Relaxed structures: P42/mnm RuO2(100) on Pm-3n Nb3Au(100)

6 cells of RuO2(100) on 3 of Nb3Au(100), with [01-1] along [010]; the film is strained by +2.0% and −4.5% in the plane and +1.8% along its normal. The learned potential PET-MAD placed the film on the substrate, for up to three pairs of terminations. DFT then relaxed up to 6 Å on each side of the interface, with the rest of the substrate held and the rest of the film rigid, and the same atoms of each slab alone.

The interface (15 Au, 45 Nb, 72 O and 36 Ru atoms), relaxed in r2SCAN+rVV10:
168
Lattice="5.2034 0 0 0 15.6101 0 0 0 38.4" pbc="T T F"
Au 2.603 2.583 6.556
Au 2.603 7.787 6.556
Au 2.603 12.99 6.556
Nb 1.238 5.186 6.673
Nb 3.96 5.188 6.679
Nb 1.238 10.39 6.673
Nb 3.96 10.392 6.679
Nb 1.238 15.593 6.673
Nb 3.96 15.595 6.679
Nb 0.001 2.594 7.695
Nb 0.001 7.797 7.695
Nb 0.001 13.001 7.695
Nb 2.601 1.298 9.109
Nb 2.598 3.907 9.102
Nb 2.601 6.502 9.109
Nb 2.598 9.11 9.102
Nb 2.601 11.705 9.109
Nb 2.598 14.313 9.102
Au 0.001 5.194 9.177
Au 0.001 10.397 9.177
Au 0.001 15.601 9.177
Nb 5.201 2.594 10.358
Nb 5.201 7.797 10.358
Nb 5.201 13.001 10.358
Nb 1.301 0 11.709
Nb 3.902 0 11.709
Au 2.602 2.602 11.709
Nb 1.301 5.203 11.709
Nb 3.902 5.203 11.709
Au 2.602 7.805 11.709
Nb 1.301 10.407 11.709
Nb 3.902 10.407 11.709
Au 2.602 13.008 11.709
Nb 5.199 2.621 13.003
Nb 5.202 7.81 13.034
Nb 0.006 13.002 12.985
Nb 2.612 6.498 14.241
Nb 2.569 9.112 14.237
Nb 2.555 11.66 14.212
Nb 2.602 14.361 14.248
Nb 2.592 3.871 14.342
Au 0.021 5.22 14.26
Au 5.137 10.389 14.341
Au 5.173 0.009 14.362
Nb 2.635 1.299 14.372
Nb 5.148 12.996 15.524
Nb 0.155 2.641 15.627
Nb 5.061 7.743 15.791
Au 2.535 12.986 16.583
Nb 3.897 5.184 16.736
Au 2.429 7.856 16.66
Nb 1.261 10.367 16.847
Nb 1.306 0.042 16.947
Au 2.865 2.557 16.919
Nb 1.238 5.209 16.877
Nb 3.854 10.394 16.974
Nb 3.881 15.384 17.405
O 5.053 8.913 17.919
Nb 0.199 12.685 18.277
O 3.028 5.851 18.414
O 0.248 0.858 18.587
O 1.156 4.464 18.708
O 1.523 11.274 18.696
O 3.624 13.916 18.727
Nb 5.173 2.854 18.956
Nb 3.958 7.519 18.988
Ru 2.19 1.363 19.252
Ru 3.029 4.07 19.348
Ru 1.752 9.346 19.295
Ru 3.376 11.915 19.486
Ru 0.084 14.732 19.618
Ru 0.483 6.145 19.808
O 2.027 7.495 19.995
O 3.636 2.208 20.193
O 3.385 10.054 20.194
O 4.715 4.463 20.295
O 5.099 12.721 20.313
O 1.748 15.345 20.362
O 0.826 2.293 20.779
O 4.429 7.422 20.933
O 0.792 10.096 20.945
O 2.352 4.925 21.019
O 2.471 12.728 21.036
O 4.251 15.304 21.149
Ru 4.41 9.322 21.784
Ru 0.925 11.883 21.844
Ru 4.431 1.466 21.92
Ru 0.864 4.037 21.916
Ru 2.667 6.692 21.877
Ru 2.639 14.515 21.873
O 2.821 0.71 22.735
O 1.045 5.912 22.723
O 2.81 8.506 22.652
O 4.517 11.107 22.663
O 1.034 13.693 22.695
O 4.523 3.246 22.762
O 0.196 8.52 23.223
O 1.941 11.085 23.247
O 0.231 0.669 23.293
O 1.945 3.307 23.27
O 3.654 5.889 23.271
O 3.646 13.698 23.285
Ru 1.774 1.51 24.139
Ru 3.488 4.117 24.144
Ru 0.023 6.723 24.116
Ru 1.764 9.314 24.111
Ru 3.495 11.908 24.121
Ru 0.031 14.507 24.136
O 3.316 2.33 25.025
O 5.05 4.932 25.025
O 1.581 7.534 25.025
O 3.316 10.135 25.025
O 5.05 12.737 25.025
O 1.581 15.339 25.025
O 0.713 2.336 25.498
O 2.447 4.938 25.498
O 4.182 7.539 25.498
O 0.713 10.141 25.498
O 2.447 12.743 25.498
O 4.182 15.344 25.498
Ru 4.379 1.492 26.401
Ru 0.91 4.093 26.401
Ru 2.644 6.695 26.401
Ru 4.379 9.296 26.401
Ru 0.91 11.898 26.401
Ru 2.644 14.5 26.401
O 2.819 0.674 27.267
O 4.554 3.276 27.267
O 1.085 5.878 27.267
O 2.819 8.479 27.267
O 4.554 11.081 27.267
O 1.085 13.683 27.267
O 0.217 0.673 27.813
O 1.952 3.274 27.813
O 3.686 5.876 27.813
O 0.217 8.478 27.813
O 1.952 11.079 27.813
O 3.686 13.681 27.813
Ru 1.789 1.484 28.687
Ru 3.523 4.086 28.687
Ru 0.054 6.687 28.687
Ru 1.789 9.289 28.687
Ru 3.523 11.891 28.687
Ru 0.054 14.492 28.687
O 3.366 2.29 29.543
O 5.1 4.891 29.543
O 1.631 7.493 29.543
O 3.366 10.095 29.543
O 5.1 12.696 29.543
O 1.631 15.298 29.543
O 0.78 2.275 30.131
O 2.514 4.877 30.131
O 4.249 7.479 30.131
O 0.78 10.08 30.131
O 2.514 12.682 30.131
O 4.249 15.284 30.131
Ru 4.327 1.533 30.972
Ru 0.858 4.134 30.972
Ru 2.592 6.736 30.972
Ru 4.327 9.338 30.972
Ru 0.858 11.939 30.972
Ru 2.592 14.541 30.972
O 2.975 0.556 31.88
O 4.709 3.158 31.88
O 1.24 5.76 31.88
O 2.975 8.361 31.88
O 4.709 10.963 31.88
O 1.24 13.565 31.88

The strained slab of P42/mnm RuO2(100) alone (72 O and 36 Ru atoms), relaxed in r2SCAN+rVV10:
108
Lattice="5.2034 0 0 0 15.6101 0 0 0 26.88" pbc="T T F"
O 0.342 0.554 6.809
O 2.077 3.156 6.809
O 3.811 5.758 6.809
O 0.342 8.359 6.809
O 2.077 10.961 6.809
O 3.811 13.563 6.809
Ru 1.67 1.541 7.738
Ru 3.405 4.143 7.738
Ru 5.139 6.745 7.738
Ru 1.671 9.346 7.738
Ru 3.405 11.948 7.738
Ru 5.139 14.549 7.738
O 3.326 2.274 8.579
O 5.06 4.876 8.58
O 1.591 7.478 8.58
O 3.326 10.079 8.579
O 5.06 12.681 8.58
O 1.591 15.282 8.58
O 0.715 2.302 9.173
O 2.45 4.904 9.174
O 4.184 7.506 9.174
O 0.715 10.107 9.173
O 2.45 12.709 9.173
O 4.184 15.31 9.173
Ru 4.34 1.495 10.021
Ru 0.872 4.096 10.021
Ru 2.606 6.698 10.021
Ru 4.34 9.3 10.021
Ru 0.872 11.901 10.021
Ru 2.606 14.503 10.021
O 2.757 0.693 10.885
O 4.492 3.294 10.885
O 1.022 5.896 10.885
O 2.757 8.498 10.885
O 4.492 11.099 10.885
O 1.023 13.701 10.885
O 0.155 0.693 11.44
O 1.889 3.295 11.441
O 3.624 5.896 11.44
O 0.155 8.498 11.44
O 1.889 11.1 11.441
O 3.624 13.701 11.44
Ru 1.718 1.51 12.309
Ru 3.452 4.112 12.309
Ru 5.187 6.714 12.309
Ru 1.718 9.315 12.309
Ru 3.452 11.917 12.309
Ru 5.187 14.519 12.309
O 3.273 2.331 13.2
O 5.007 4.933 13.2
O 1.538 7.534 13.2
O 3.273 10.136 13.2
O 5.007 12.738 13.2
O 1.538 15.339 13.2
O 0.67 2.337 13.673
O 2.404 4.938 13.673
O 4.139 7.54 13.673
O 0.67 10.142 13.673
O 2.404 12.743 13.673
O 4.139 15.345 13.673
Ru 4.336 1.492 14.576
Ru 0.867 4.094 14.576
Ru 2.601 6.695 14.576
Ru 4.336 9.297 14.576
Ru 0.867 11.899 14.576
Ru 2.601 14.501 14.576
O 2.776 0.675 15.442
O 4.511 3.276 15.442
O 1.042 5.878 15.442
O 2.776 8.48 15.442
O 4.511 11.082 15.442
O 1.042 13.683 15.442
O 0.174 0.673 15.988
O 1.909 3.275 15.988
O 3.643 5.877 15.988
O 0.174 8.478 15.988
O 1.909 11.08 15.988
O 3.643 13.682 15.988
Ru 1.746 1.485 16.862
Ru 3.48 4.086 16.862
Ru 0.011 6.688 16.862
Ru 1.746 9.29 16.862
Ru 3.48 11.891 16.862
Ru 0.011 14.493 16.862
O 3.323 2.29 17.718
O 5.057 4.892 17.718
O 1.588 7.494 17.718
O 3.323 10.095 17.718
O 5.057 12.697 17.718
O 1.588 15.299 17.718
O 0.737 2.276 18.305
O 2.471 4.878 18.305
O 4.206 7.479 18.305
O 0.737 10.081 18.305
O 2.471 12.683 18.305
O 4.206 15.284 18.305
Ru 4.284 1.533 19.147
Ru 0.815 4.135 19.147
Ru 2.549 6.737 19.147
Ru 4.284 9.338 19.147
Ru 0.815 11.94 19.147
Ru 2.549 14.541 19.147
O 2.932 0.557 20.054
O 4.666 3.159 20.054
O 1.197 5.76 20.054
O 2.932 8.362 20.054
O 4.666 10.964 20.054
O 1.197 13.565 20.054

The interface (15 Au, 45 Nb, 72 O and 36 Ru atoms), relaxed in r2SCAN+rVV10:
168
Lattice="5.2034 0 0 0 15.6101 0 0 0 40.32" pbc="T T F"
Nb 5.193 2.581 7.151
Nb 5.193 7.784 7.151
Nb 5.193 12.987 7.151
Au 0.007 5.185 8.188
Au 0.007 10.388 8.188
Au 0.007 15.592 8.188
Nb 2.603 1.326 8.372
Nb 2.607 3.86 8.366
Nb 2.603 6.529 8.372
Nb 2.607 9.064 8.366
Nb 2.603 11.732 8.372
Nb 2.607 14.267 8.366
Nb 0.004 2.588 9.575
Nb 0.004 7.791 9.575
Nb 0.004 12.995 9.575
Au 2.605 2.594 10.919
Nb 1.302 5.195 10.857
Nb 3.904 5.197 10.854
Au 2.605 7.797 10.919
Nb 1.302 10.398 10.857
Nb 3.904 10.4 10.854
Au 2.605 13.001 10.919
Nb 1.302 15.602 10.857
Nb 3.904 15.604 10.854
Nb 0 2.602 12.19
Nb 0 7.805 12.19
Nb 0 13.008 12.19
Au 0 0 13.49
Nb 2.602 1.301 13.49
Nb 2.602 3.903 13.49
Au 0 5.203 13.49
Nb 2.602 6.504 13.49
Nb 2.602 9.106 13.49
Au 0 10.407 13.49
Nb 2.602 11.708 13.49
Nb 2.602 14.309 13.49
Nb 5.16 7.801 14.739
Nb 0.03 13.032 14.876
Nb 0.024 2.587 14.95
Nb 1.422 10.455 15.898
Nb 3.939 0.015 16.044
Nb 3.785 5.168 16.043
Au 2.547 7.811 16.037
Nb 1.36 15.607 16.025
Nb 1.194 5.069 16.117
Nb 4.016 10.464 16.093
Au 2.645 12.953 16.088
Au 2.645 2.618 16.248
Nb 5.143 7.887 17.204
Nb 5.166 12.927 17.626
Nb 0.116 2.719 17.783
Au 0.596 10.243 18.364
Nb 1.977 6.486 18.549
Nb 2.653 14.263 18.479
Au 0.069 15.598 18.459
Au 4.563 5.619 18.568
Nb 3.129 9.107 18.638
Nb 2.698 1.298 18.738
Nb 2.506 3.892 19.229
O 1.095 12.988 19.377
O 4.154 2.696 19.511
Nb 2.818 11.663 19.52
O 0.991 5.169 19.973
O 2.435 7.807 20.029
O 4.066 10.289 20.159
O 2.399 15.565 20.154
Ru 0.7 3.167 20.728
Ru 4.205 0.716 20.868
Ru 0.694 11.073 20.878
Ru 2.503 13.734 20.933
Ru 2.649 5.924 20.952
Ru 4.273 8.437 20.959
O 2.519 3.918 21.423
O 0.627 1.431 21.624
O 2.45 11.803 21.569
O 4.262 6.648 21.702
O 0.683 9.287 21.654
O 4.127 14.513 21.682
O 3.225 1.487 22.346
O 5.046 4.049 22.31
O 1.569 6.639 22.388
O 3.273 9.252 22.378
O 4.981 11.944 22.356
O 1.487 14.505 22.419
Ru 3.423 3.268 23.137
Ru 1.628 0.708 23.16
Ru 5.183 5.842 23.181
Ru 1.67 8.483 23.162
Ru 3.418 11.072 23.201
Ru 5.102 13.719 23.188
O 1.809 2.519 23.996
O 3.55 5.073 23.993
O 0.096 7.671 24.032
O 1.818 10.297 24.023
O 3.507 12.889 24.015
O 0.049 15.525 24.03
O 4.414 2.499 24.582
O 0.963 5.073 24.6
O 2.686 7.688 24.584
O 4.43 10.293 24.598
O 0.921 12.91 24.594
O 2.658 15.519 24.581
Ru 4.235 0.713 25.449
Ru 0.785 3.301 25.446
Ru 2.526 5.901 25.445
Ru 4.255 8.503 25.446
Ru 0.781 11.113 25.446
Ru 2.502 13.719 25.444
O 0.599 1.525 26.34
O 2.333 4.127 26.34
O 4.068 6.728 26.34
O 0.599 9.33 26.34
O 2.333 11.931 26.34
O 4.068 14.533 26.34
O 3.199 1.53 26.813
O 4.934 4.132 26.813
O 1.465 6.734 26.813
O 3.199 9.336 26.813
O 4.934 11.937 26.813
O 1.465 14.539 26.813
Ru 1.662 0.686 27.716
Ru 3.396 3.288 27.716
Ru 5.131 5.889 27.716
Ru 1.662 8.491 27.716
Ru 3.396 11.093 27.716
Ru 5.131 13.694 27.716
O 1.837 2.47 28.582
O 3.571 5.072 28.582
O 0.102 7.674 28.582
O 1.837 10.276 28.582
O 3.571 12.877 28.582
O 0.102 15.479 28.582
O 4.438 2.469 29.128
O 0.97 5.071 29.128
O 2.704 7.672 29.128
O 4.438 10.274 29.128
O 0.97 12.876 29.128
O 2.704 15.477 29.128
Ru 4.275 0.678 30.002
Ru 0.806 3.28 30.002
Ru 2.541 5.882 30.002
Ru 4.275 8.484 30.002
Ru 0.806 11.085 30.002
Ru 2.541 13.687 30.002
O 0.649 1.484 30.858
O 2.383 4.086 30.858
O 4.118 6.688 30.858
O 0.649 9.289 30.858
O 2.383 11.891 30.858
O 4.118 14.493 30.858
O 3.266 1.47 31.446
O 5.001 4.072 31.446
O 1.532 6.673 31.446
O 3.266 9.275 31.446
O 5.001 11.877 31.446
O 1.532 14.478 31.446
Ru 1.61 0.727 32.287
Ru 3.344 3.329 32.287
Ru 5.079 5.93 32.287
Ru 1.61 8.532 32.287
Ru 3.344 11.134 32.287
Ru 5.079 13.736 32.287
O 1.992 2.353 33.195
O 3.727 4.954 33.195
O 0.258 7.556 33.195
O 1.992 10.158 33.195
O 3.727 12.759 33.195
O 0.258 15.361 33.195
